Relaxed structures from a DFT study of these cases:
- an O vacancy near the interface of amorphous Al2O3 on amorphous InGaZn4O7
- an O vacancy with added 2 H near the interface of amorphous Al2O3 on amorphous InGaZn4O7

They can include metastable forms and reference structures, such as a clean host or a free molecule. Learned potentials proposed many of the starting structures, and made any amorphous part.

A periodic cell (Al52Ga11H2In11O154Zn44, charge +4), relaxed in r2SCAN:
274
Lattice="11 0 0 0 11 0 0 0 25.5228" pbc="T T T"
O 2.272 0.309 0.057
Al 3.709 1.343 0.073
Zn 3.674 4.394 0.053
Zn 0.637 1.31 0.22
O 5.644 3.951 0.163
O 8.625 7.706 0.184
Al 10.778 4.56 0.367
Zn 2.349 6.944 0.357
Zn 10.592 7.881 0.412
Zn 5.168 8.632 0.387
Ga 6.734 0.492 0.524
In 7.601 5.787 0.634
O 7.09 9.72 0.599
O 3.286 8.812 0.796
Zn 8.679 2.353 1.392
O 6.084 7.181 1.438
O 3.059 5.582 1.458
O 4.011 1.921 1.724
O 10.471 1.585 1.826
O 6.93 1.391 2.125
O 7.809 4.014 2.084
O 0.916 7.615 2.085
In 7.791 8.435 2.14
O 10.908 4.481 2.16
In 5.763 3.209 2.26
Zn 4.517 6.534 2.376
Zn 1.397 5.721 2.566
O 8.803 6.642 2.643
Zn 2.398 8.898 2.603
Zn 10.706 10.917 2.753
Ga 3.079 0.977 3.03
O 9.562 9.384 2.982
O 1.696 10.698 3.018
Zn 0.352 2.802 3.179
O 4.956 4.891 3.329
Zn 10.502 7.676 3.481
O 3.824 7.903 3.629
In 8.95 4.847 3.681
O 6.975 9.578 3.672
Zn 6.35 0.599 3.808
O 2.177 2.427 3.85
O 4.429 10.984 3.795
O 5.435 2.49 4.432
Zn 5.241 9.023 4.415
O 1.968 5.48 4.46
In 3.476 3.885 4.576
Ga 8.68 10.031 4.611
O 10.208 3.406 4.734
O 10.31 0.205 4.785
Zn 5.756 5.818 4.844
O 0.979 8.431 4.814
Zn 1.122 10.399 5.024
O 9.948 6.381 5.141
Zn 2.64 7.309 5.077
O 7.565 5.06 5.33
O 7.665 0.439 5.368
Zn 4.345 0.656 5.641
O 6.364 7.44 5.6
Zn 9.388 1.613 5.85
In 0.378 4.905 5.757
O 8.93 8.717 5.894
Ga 8.145 6.946 5.958
O 2.462 0.336 6.13
O 4.63 4.694 6.091
In 6.421 3.308 6.159
O 4.959 9.805 6.211
In 10.819 8.074 6.54
Zn 1.411 1.733 6.777
O 1.726 3.64 6.752
O 3.25 7.719 6.867
Zn 6.623 10.733 6.866
O 5.424 1.47 7.123
O 8.153 2.501 7.118
Zn 5.319 8.142 7.192
Zn 2.896 9.665 7.27
O 0.525 6.265 7.483
O 10.684 1.507 7.553
O 0.883 9.47 7.575
O 8.562 6.948 7.853
Zn 4.535 5.09 7.975
O 6.126 4.015 8.293
Zn 2.266 6.932 8.292
Zn 9.655 2.889 8.428
O 6.683 9.543 8.407
Zn 4.107 1.251 8.531
O 5.484 6.756 8.538
Zn 0.009 10.85 8.54
Zn 6.825 2.215 8.634
Ga 1.825 3.879 8.588
Zn 7.16 5.673 8.623
Zn 10.173 5.846 8.859
O 3.777 10.364 8.907
O 2.575 2.264 9.066
O 8.721 4.569 9.123
O 2.983 5.196 9.152
In 8.207 8.488 9.351
O 0.251 4.042 9.516
O 9.491 10.162 9.676
O 5.608 1.339 9.97
O 8.445 2.08 10.023
O 2.186 7.807 9.984
Zn 5.577 10.227 9.951
O 1.064 0.085 10.219
Zn 5.244 7.375 10.299
O 10.191 7.115 10.37
In 2.722 9.716 10.61
Ga 8.44 0.369 10.684
Ga 8.263 3.836 10.7
O 7.306 6.918 10.703
In 1.981 1.809 11.024
Ga 0.862 7.346 11.124
O 7.217 10.092 11.123
Zn 3.249 5.137 11.162
O 4.637 8.944 11.243
Ga 5.274 2.393 11.4
Zn 10.769 10.32 11.418
Zn 0.16 4.426 11.481
O 6.615 3.733 11.557
O 3.659 3.245 11.733
O 4.693 6.207 11.843
Zn 8.928 6.873 11.844
O 3.12 0.314 11.945
O 9.245 4.803 11.962
O 1.499 5.789 12.006
O 0.682 8.853 12.142
O 9.441 0.465 12.24
O 0.501 2.667 12.25
Zn 6.427 5.613 12.221
H 7.486 2.905 12.626
Zn 4.596 7.903 12.947
Zn 7.424 9.544 12.914
O 5.387 1.467 13.07
Ga 9.96 1.936 13.27
O 8.013 2.586 13.407
O 8.737 8.077 13.391
Al 3.862 0.482 13.493
O 2.882 7.538 13.782
Zn 10.726 8.491 13.811
Zn 4.048 3.235 13.874
Zn 8.794 4.632 13.904
Al 1.819 6.104 13.91
Zn 1.421 2.547 14.149
O 7.159 5.648 14.094
O 6.209 8.399 14.105
O 2.52 4.42 14.159
O 0.093 6.614 14.186
O 0.086 1.072 14.377
O 4.105 9.977 14.425
O 3.078 1.647 14.487
Ga 6.702 1.726 14.486
O 10.189 3.538 14.467
O 7.058 10.826 14.488
Al 7.669 7.445 14.867
O 1.137 9.513 14.898
Al 2.762 8.825 14.974
Al 5.72 9.782 15.265
O 5.458 2.926 15.411
Al 0.274 10.887 15.602
Al 6.085 5.248 15.69
O 4.353 5.43 15.86
O 1.774 6.11 15.887
O 7.873 1.678 15.986
Al 2.65 4.589 16.019
Al 0.058 6.701 16.002
O 9.185 7.526 15.979
O 9.631 10.214 15.989
Al 7.992 10.859 16.12
O 1.386 3.226 16.173
H 7.716 3.561 16.212
Al 10.643 3.631 16.152
O 6.584 6.856 16.194
O 7.556 4.473 16.517
O 5.415 0.183 16.577
O 3.291 8.294 16.574
O 6.948 9.306 16.582
O 10.282 5.275 16.707
Al 5.029 1.895 16.934
O 0.848 0.563 17.041
O 0.392 8.12 17.133
Al 9.764 8.805 17.076
Al 1.703 1.965 17.442
O 9.705 2.848 17.368
Al 3.652 6.434 17.374
Al 8.797 5.248 17.67
O 3.438 1.619 17.759
Al 8.106 1.993 17.795
O 3.077 4.645 17.767
Al 6.537 7.448 17.86
Al 2.002 8.563 17.883
O 7.831 0.172 17.961
O 6.307 2.517 18.108
Al 6.186 10.359 18.062
O 5.151 6.434 18.382
O 7.89 6.507 18.508
O 2.577 7.102 18.619
O 9.499 9.366 18.733
O 1.167 2.887 18.844
O 2.388 10.049 18.75
O 5.926 8.816 18.91
Al 3.455 0.421 19.18
Al 10.304 3.02 19.221
O 9.238 4.501 19.226
O 5.221 0.221 19.348
O 8.962 1.81 19.371
Al 2.562 4.128 19.381
Al 9.122 0.041 19.462
Al 5.818 3.114 19.717
O 4.008 3.092 20.021
O 0.87 8.377 20.028
O 6.546 4.695 20.081
O 1.243 5.215 20.052
Al 5.275 5.921 20.082
Al 10.14 8.453 20.1
Al 8.243 5.591 20.236
O 10.824 0.172 20.3
Al 2.158 6.885 20.328
Al 1.365 10.094 20.397
O 9.384 6.981 20.475
Al 5.077 8.665 20.537
O 3.659 5.572 20.619
O 7.812 10.689 20.631
O 2.571 0.43 20.736
O 3.357 8.345 20.949
Al 6.209 0.371 20.999
O 10.735 2.969 20.995
O 5.984 2.107 21.136
O 5.953 7.201 21.109
Al 0.737 4.327 21.468
Al 10.867 1.362 21.724
O 9.681 9.166 21.673
O 5.35 9.967 21.658
Al 4.275 2.661 21.834
O 2.354 3.695 22.07
O 8.47 5.542 22.077
O 1.909 6.601 22.126
Al 9.119 7.28 22.221
O 1.121 9.989 22.324
Al 8.481 10.393 22.29
O 9.327 1.063 22.527
Al 3.403 5.337 22.522
Al 2.48 0.293 22.554
O 4.073 1.14 22.738
Al 3.032 8.085 22.738
O 4.826 4.103 22.78
O 6.9 0.324 22.973
O 1.19 1.552 22.973
O 10.907 4.778 22.979
O 7.711 7.998 22.958
O 4.303 6.859 23.103
Al 6.06 7.253 23.06
O 10.526 7.461 23.302
O 7.662 3.364 23.389
Al 9.077 4.548 23.367
Al 10.739 9.284 23.373
Al 5.144 10.55 23.414
Al 7.997 1.642 23.547
O 3.357 9.848 23.513
Al 0.919 6.33 23.673
Al 1.77 3.23 23.81
O 9.065 9.911 23.936
Al 6.147 4.227 23.965
O 2.394 5.084 24.091
O 5.848 8.866 24.11
O 6.625 5.903 24.164
O 2.028 7.852 24.221
Al 7.785 8.865 24.584
O 3.172 2.73 24.752
Al 2.215 9.567 25.032
O 5.132 0.404 25.108
O 0.519 3.146 25.132
O 0.397 9.534 25.082
O 9.163 4.698 25.151
O 8.095 1.463 25.277
O 0.443 6.123 25.44

A periodic cell (Al52Ga11H2In11O154Zn44, charge +4), relaxed in r2SCAN:
274
Lattice="11 0 0 0 11 0 0 0 25.5228" pbc="T T T"
O 2.287 0.301 0.042
Al 3.728 1.329 0.064
Zn 3.676 4.392 0.058
Zn 0.657 1.307 0.243
O 5.646 3.949 0.165
O 8.638 7.705 0.192
Al 10.801 4.556 0.381
Zn 2.352 6.956 0.389
Zn 10.603 7.87 0.422
Zn 5.18 8.624 0.406
Ga 6.754 0.489 0.519
In 7.62 5.794 0.647
O 7.109 9.718 0.613
O 3.297 8.815 0.812
Zn 8.681 2.359 1.395
O 3.064 5.576 1.468
O 6.09 7.179 1.468
O 4.011 1.901 1.714
O 10.473 1.589 1.835
O 6.937 1.394 2.112
O 7.794 4.019 2.081
O 0.925 7.613 2.094
In 5.739 3.207 2.244
O 10.909 4.485 2.178
In 7.796 8.444 2.162
Zn 4.517 6.521 2.398
Zn 1.408 5.719 2.586
O 8.813 6.648 2.634
Zn 2.394 8.921 2.617
Zn 10.701 10.929 2.79
Ga 3.063 0.977 3.026
O 9.548 9.4 3.013
O 1.676 10.703 3.046
Zn 0.348 2.799 3.198
O 4.912 4.872 3.369
Zn 10.502 7.694 3.485
O 3.806 7.895 3.634
In 8.955 4.85 3.663
O 6.968 9.588 3.702
Zn 6.32 0.561 3.759
O 2.18 2.445 3.823
O 4.399 10.953 3.776
O 5.407 2.432 4.339
Zn 5.224 9.004 4.411
O 1.955 5.489 4.488
In 3.432 3.883 4.644
Ga 8.67 10.064 4.647
O 10.182 3.402 4.745
O 10.28 0.225 4.816
O 0.937 8.425 4.825
Zn 5.76 5.78 4.852
O 9.907 6.38 5.143
Zn 2.604 7.334 5.079
Zn 1.07 10.403 5.111
O 7.551 5.001 5.295
O 7.651 0.514 5.372
Zn 4.301 0.634 5.622
O 6.348 7.403 5.605
In 0.339 4.912 5.775
Zn 9.402 1.678 5.894
O 8.881 8.727 5.919
In 6.473 3.167 5.972
Ga 8.126 6.924 5.975
O 4.747 4.545 6.142
O 2.441 0.378 6.15
O 4.944 9.809 6.19
In 10.767 8.054 6.556
O 1.738 3.672 6.708
Zn 6.597 10.761 6.839
O 3.228 7.717 6.871
Zn 1.427 1.739 6.959
O 5.4 1.518 7.088
O 8.079 2.607 7.179
Zn 5.328 8.176 7.203
Zn 2.857 9.666 7.263
O 0.815 9.564 7.447
O 0.458 6.26 7.512
O 10.605 1.603 7.579
O 8.578 6.912 7.846
Zn 4.501 5.195 7.912
Zn 2.202 6.948 8.286
O 6.651 9.568 8.355
Zn 4.053 1.258 8.498
O 5.5 6.762 8.514
Zn 10.944 10.892 8.496
Zn 6.79 2.197 8.635
Zn 9.585 2.955 8.568
Ga 1.781 3.931 8.557
O 5.918 4.033 8.726
O 2.431 2.224 8.907
Zn 7.197 5.776 8.868
Zn 10.088 5.82 8.948
O 3.732 10.367 8.874
O 2.953 5.226 9.101
In 8.21 8.548 9.287
O 8.605 4.537 9.381
O 0.216 4.087 9.512
O 9.459 10.196 9.629
H 5.823 4.082 9.702
O 5.517 1.332 9.922
Zn 5.536 10.24 9.916
O 2.081 7.837 9.95
O 8.373 2.06 10.07
O 1.025 0.081 10.154
Zn 5.302 7.395 10.31
O 10.129 7.127 10.437
O 7.311 7.112 10.577
In 2.686 9.719 10.599
Ga 8.419 0.362 10.719
In 1.873 1.831 10.946
Ga 8.134 3.694 11.016
Zn 3.142 5.143 11.124
Ga 0.81 7.35 11.148
O 7.15 10.129 11.088
O 4.596 8.96 11.201
O 6.309 3.814 11.323
Ga 5.101 2.364 11.361
Zn 10.76 10.265 11.351
O 3.463 3.228 11.532
Zn 0.024 4.49 11.527
O 4.592 6.246 11.769
O 3.083 0.36 11.877
Zn 8.764 6.895 11.894
O 9.133 4.905 12.044
O 1.45 5.797 12.028
O 0.733 8.878 12.145
O 0.364 2.678 12.161
O 9.443 0.314 12.252
Zn 5.964 5.301 12.522
Zn 4.604 7.952 12.912
Zn 7.412 9.553 12.855
O 5.255 1.6 13.061
O 8.102 2.564 13.119
Ga 9.878 1.884 13.214
Al 3.759 0.535 13.457
O 8.711 8.157 13.485
O 2.925 7.565 13.791
Zn 10.739 8.56 13.812
Zn 8.635 4.448 13.909
Al 1.843 6.152 13.931
Zn 1.326 2.693 14.056
Zn 4.063 3.179 14.058
O 6.87 5.173 14.12
O 6.169 8.449 14.066
O 2.583 4.454 14.163
O 0.156 6.723 14.224
O 0.068 1.16 14.344
Ga 6.802 1.844 14.284
O 2.919 1.66 14.447
O 4.096 10.063 14.395
O 7.039 10.955 14.361
O 10.236 3.645 14.461
O 1.205 9.597 14.869
Al 2.805 8.867 14.966
Al 7.741 7.9 15.14
Al 5.739 9.882 15.163
O 5.464 2.76 15.432
Al 0.358 10.985 15.548
Al 6.117 5.311 15.728
O 7.924 1.725 15.92
O 4.386 5.443 15.912
O 1.81 6.142 15.91
Al 2.662 4.618 16.041
Al 0.082 6.782 16.032
O 9.726 10.319 15.958
Al 8.064 10.928 15.985
Al 10.671 3.74 16.132
O 9.315 7.659 16.051
O 1.399 3.279 16.187
H 7.61 3.576 16.234
O 6.677 6.905 16.21
O 7.194 9.329 16.229
O 5.458 0.06 16.618
O 7.498 4.465 16.613
O 3.366 8.325 16.559
O 10.33 5.363 16.759
Al 5.095 1.799 16.927
O 0.869 0.625 17.032
O 0.511 8.213 17.138
Al 9.916 8.948 17.083
Al 1.762 2.004 17.421
O 9.621 3.076 17.363
Al 3.683 6.426 17.393
Al 8.149 1.979 17.735
Al 8.884 5.041 17.735
O 3.492 1.594 17.751
O 3.087 4.654 17.795
O 7.871 0.139 17.885
Al 6.614 7.283 17.941
Al 2.11 8.598 17.852
O 6.351 2.433 18.125
Al 6.254 10.363 18.093
O 5.182 6.374 18.419
O 7.951 6.349 18.539
O 2.636 7.137 18.631
O 6.066 8.768 18.832
O 9.575 9.384 18.752
O 2.414 10.061 18.769
O 1.209 2.88 18.851
Al 3.482 0.426 19.197
O 9.078 1.766 19.265
Al 10.378 3.007 19.261
O 5.247 0.147 19.377
Al 2.599 4.134 19.411
O 9.332 4.464 19.371
Al 9.191 0.028 19.462
Al 5.85 3.076 19.711
O 4.038 3.058 20.025
O 6.573 4.645 20.116
O 1.264 5.216 20.066
Al 5.302 5.867 20.124
O 0.905 8.36 20.093
Al 10.18 8.443 20.119
O 10.871 0.158 20.327
Al 8.284 5.569 20.269
Al 2.175 6.894 20.331
Al 1.403 10.082 20.416
O 9.379 6.998 20.492
Al 5.135 8.647 20.508
O 3.675 5.537 20.624
O 7.86 10.705 20.617
O 2.609 0.419 20.76
O 3.415 8.332 20.946
Al 6.249 0.348 21.025
O 10.796 2.927 21.025
O 6.016 2.079 21.137
O 5.997 7.18 21.092
Al 0.758 4.319 21.479
O 9.711 9.168 21.688
O 5.417 9.92 21.666
Al 10.92 1.329 21.757
Al 4.316 2.641 21.84
O 2.378 3.688 22.076
O 8.493 5.549 22.109
O 1.948 6.599 22.133
Al 9.141 7.282 22.238
Al 8.516 10.389 22.294
O 1.146 9.997 22.353
O 9.36 1.057 22.535
Al 3.423 5.319 22.528
Al 2.518 0.283 22.575
O 4.12 1.117 22.743
Al 3.076 8.069 22.739
O 4.856 4.091 22.779
O 6.933 0.313 22.969
O 1.233 1.542 23.004
O 10.931 4.771 22.989
O 7.731 8.006 22.964
O 4.342 6.838 23.094
Al 6.092 7.246 23.069
O 10.555 7.456 23.31
O 7.686 3.36 23.397
Al 9.103 4.546 23.387
Al 10.763 9.278 23.388
Al 5.174 10.524 23.42
Al 8.026 1.639 23.548
O 3.393 9.83 23.514
Al 0.951 6.327 23.682
Al 1.794 3.22 23.818
O 9.089 9.908 23.948
Al 6.168 4.223 23.974
O 2.416 5.074 24.096
O 5.87 8.851 24.131
O 6.65 5.898 24.179
O 2.069 7.84 24.227
Al 7.806 8.865 24.597
O 3.205 2.722 24.743
Al 2.236 9.555 25.032
O 5.154 0.39 25.105
O 0.42 9.511 25.095
O 0.552 3.145 25.152
O 9.184 4.69 25.17
O 8.118 1.457 25.276
O 0.466 6.118 25.448

A periodic cell (Al52Ga11H2In11O154Zn44, charge +4), relaxed in r2SCAN:
274
Lattice="11 0 0 0 11 0 0 0 25.5228" pbc="T T T"
Al 3.674 1.372 0.01
Zn 3.598 4.421 0.022
Zn 0.606 1.371 0.142
O 5.565 3.959 0.166
O 8.593 7.742 0.196
Al 10.733 4.604 0.372
Zn 2.295 6.991 0.404
Zn 10.551 7.897 0.387
Zn 5.14 8.656 0.391
Ga 6.702 0.505 0.508
In 7.576 5.825 0.634
O 7.054 9.735 0.603
O 3.259 8.861 0.803
Zn 8.642 2.357 1.389
O 3.018 5.592 1.453
O 6.047 7.2 1.461
O 3.957 1.899 1.681
O 10.444 1.592 1.793
O 7.757 4.023 2.049
O 6.901 1.386 2.115
O 0.919 7.604 2.113
In 7.762 8.461 2.137
In 5.704 3.205 2.208
O 10.854 4.495 2.18
Zn 4.485 6.514 2.373
Zn 1.385 5.702 2.584
O 8.759 6.653 2.639
Zn 2.39 8.915 2.6
Zn 10.649 10.913 2.696
Ga 3.043 0.972 2.997
O 9.529 9.384 2.997
O 1.641 10.701 2.985
Zn 0.321 2.774 3.162
O 4.858 4.862 3.343
Zn 10.467 7.669 3.448
In 8.944 4.824 3.613
O 3.792 7.891 3.628
O 6.954 9.599 3.693
Zn 6.267 0.56 3.763
O 2.142 2.41 3.828
O 4.342 10.945 3.805
O 5.402 2.439 4.276
Zn 5.255 8.933 4.405
O 1.943 5.452 4.487
In 3.422 3.836 4.63
Ga 8.652 10.049 4.636
O 10.15 3.356 4.724
O 10.256 0.205 4.779
Zn 5.745 5.716 4.814
O 0.919 8.42 4.832
Zn 2.58 7.308 5.046
Zn 1.048 10.394 4.958
O 9.904 6.348 5.104
O 7.543 4.954 5.257
O 7.645 0.507 5.379
O 6.316 7.343 5.572
Zn 4.218 0.469 5.676
In 0.322 4.843 5.744
Zn 9.378 1.649 5.874
In 6.458 3.094 5.931
Ga 8.1 6.857 5.902
O 8.838 8.688 5.91
O 4.745 4.489 6.132
O 2.338 0.219 6.18
O 5.038 9.736 6.184
In 10.733 7.985 6.513
O 1.701 3.575 6.684
O 3.189 7.688 6.854
Zn 6.618 10.724 6.859
O 5.353 1.466 7.021
Zn 1.375 1.647 6.963
O 8.052 2.591 7.191
Zn 5.247 8.103 7.178
Zn 2.666 9.571 7.336
O 0.436 6.171 7.471
O 10.545 1.498 7.588
O 0.7 9.339 7.682
O 8.562 6.781 7.771
Zn 4.512 5.145 7.893
Zn 2.159 6.861 8.24
O 6.733 9.613 8.449
Zn 4.04 1.178 8.456
Ga 1.785 3.838 8.532
O 5.517 6.721 8.499
Zn 10.855 10.815 8.53
Zn 6.796 2.16 8.619
Zn 9.574 2.863 8.607
O 2.382 2.104 8.849
O 5.909 4.001 8.772
Zn 7.202 5.683 8.836
O 3.728 10.281 8.825
Zn 10.092 5.69 8.903
O 2.947 5.157 9.05
In 8.281 8.409 9.138
O 8.594 4.459 9.416
O 0.224 4.013 9.5
H 5.835 4.079 9.745
O 9.356 10.1 9.723
O 5.515 1.3 9.828
O 2.13 7.721 9.936
Zn 5.56 10.182 9.933
O 8.409 1.985 10.138
O 0.99 10.963 10.152
O 10.094 7.05 10.339
Zn 5.358 7.29 10.333
In 2.703 9.62 10.545
O 7.351 7.145 10.561
Ga 8.371 0.287 10.803
In 1.881 1.725 10.916
Ga 0.774 7.256 11.035
Ga 8.162 3.625 11.079
Zn 3.211 5.106 11.059
O 4.621 8.871 11.143
Ga 5.101 2.372 11.252
O 3.465 3.176 11.335
Zn 10.754 10.067 11.312
O 6.34 3.762 11.405
Zn 0.035 4.389 11.533
O 6.905 10.456 11.478
O 3.083 0.249 11.792
O 4.664 6.149 11.834
Zn 8.761 6.821 11.883
O 1.461 5.749 11.972
O 0.339 2.552 12.082
O 9.173 4.858 12.068
H 6.058 0.446 12.214
O 0.636 8.666 12.157
O 9.46 0.07 12.307
O 5.495 1.186 12.697
Zn 5.989 5.214 12.708
Zn 4.693 7.972 12.908
Zn 7.564 9.493 13.024
Ga 9.989 1.656 13.113
O 8.286 2.454 13.137
Al 3.85 0.558 13.314
O 8.75 7.977 13.618
Al 1.991 6.196 13.719
O 3.001 7.651 13.767
Zn 10.754 8.43 13.906
O 3.045 1.898 14.005
Zn 8.83 4.333 13.998
Zn 1.342 2.809 14.079
O 6.181 8.398 14.111
O 2.617 4.626 14.237
O 7.029 4.957 14.201
Zn 4.212 3.368 14.299
O 4.149 10.139 14.293
Ga 7.11 1.699 14.397
O 0.066 1.254 14.456
O 10.576 3.912 14.466
O 0.532 6.763 14.532
O 7.121 10.816 14.526
O 1.133 9.665 14.711
Al 2.776 9.043 14.864
O 5.572 2.269 15.206
Al 7.635 7.745 15.244
Al 5.686 9.828 15.267
Al 0.272 10.952 15.566
O 4.686 4.565 15.856
Al 6.402 4.979 15.892
O 8.125 1.614 15.983
O 9.68 10.138 15.974
O 1.624 3.302 16.215
Al 10.909 3.884 16.165
Al 2.913 4.57 16.17
O 6.519 6.701 16.204
Al 8.034 10.827 16.226
O 2.414 6.267 16.331
Al 0.704 6.759 16.283
O 9.084 7.389 16.406
O 7.068 9.116 16.367
O 3.328 8.86 16.492
O 5.453 0 16.688
O 7.897 4.392 16.732
Al 5.123 1.75 16.881
O 10.698 5.472 16.902
O 1.012 0.526 16.973
O 0.584 8.315 17.141
Al 9.882 8.809 17.149
O 10.098 2.901 17.285
Al 1.75 1.985 17.457
Al 8.249 2.655 17.455
Al 8.978 5.678 17.548
O 3.516 1.663 17.704
Al 3.478 6.363 17.808
Al 2.195 8.976 17.819
Al 6.48 7.453 17.859
O 6.307 2.55 17.991
O 3.189 4.63 18.006
O 7.777 10.975 17.99
Al 6.134 10.436 18.244
O 5.113 6.452 18.435
O 7.821 6.602 18.611
O 2.584 7.483 18.72
O 9.617 9.474 18.751
O 1.29 2.862 18.941
O 5.852 8.836 18.9
O 2.42 10.317 18.915
O 8.889 1.986 19.085
Al 10.356 3.117 19.12
O 9.355 4.666 19.081
Al 9.039 0.213 19.326
Al 3.47 0.775 19.362
O 5.224 0.346 19.475
Al 2.618 4.104 19.609
Al 5.901 3.035 19.653
O 6.584 4.638 20.043
O 1.253 5.37 20.02
O 4.025 2.847 20.072
Al 5.342 5.872 20.119
Al 8.303 5.626 20.151
O 0.845 8.558 20.211
Al 10.124 8.588 20.157
O 10.755 0.339 20.305
Al 2.01 7.115 20.368
Al 1.311 10.303 20.44
O 9.459 7.048 20.477
O 3.731 5.438 20.616
Al 5.056 8.659 20.556
O 7.862 10.82 20.635
O 2.506 0.606 20.883
O 10.645 3.104 20.943
O 3.37 8.351 21.024
Al 6.251 0.397 21.069
O 5.943 7.196 21.13
O 6.105 2.151 21.183
Al 0.63 4.488 21.411
Al 10.835 1.512 21.713
O 9.64 9.233 21.728
O 5.396 9.958 21.671
Al 4.447 2.603 21.87
O 2.233 3.822 21.981
O 8.457 5.58 22.018
O 1.901 6.647 22.132
Al 9.116 7.32 22.211
Al 8.521 10.517 22.293
O 1.035 10.158 22.426
Al 3.363 5.332 22.481
O 9.32 1.181 22.566
Al 2.425 0.387 22.656
O 4.111 1.135 22.796
O 4.789 4.085 22.806
Al 3.063 8.078 22.785
O 6.896 0.362 22.983
O 1.133 1.69 23.001
O 10.854 4.858 22.979
O 7.709 7.976 22.998
O 4.301 6.824 23.124
Al 6.056 7.25 23.062
O 10.513 7.518 23.32
O 7.618 3.426 23.411
Al 9.023 4.618 23.354
Al 10.699 9.349 23.405
Al 5.121 10.537 23.416
O 3.341 9.848 23.515
Al 7.96 1.713 23.554
Al 0.898 6.373 23.679
Al 1.706 3.318 23.758
Al 6.101 4.252 23.992
O 9.029 9.979 23.96
O 2.352 5.112 24.068
O 5.827 8.868 24.114
O 6.61 5.911 24.187
O 2.019 7.867 24.243
Al 7.763 8.894 24.573
O 3.108 2.764 24.71
Al 2.183 9.583 25.017
O 5.1 0.4 25.112
O 0.49 3.218 25.139
O 9.13 4.756 25.145
O 0.364 9.537 25.13
O 8.047 1.504 25.276
O 2.228 0.348 25.463
O 0.419 6.157 25.455
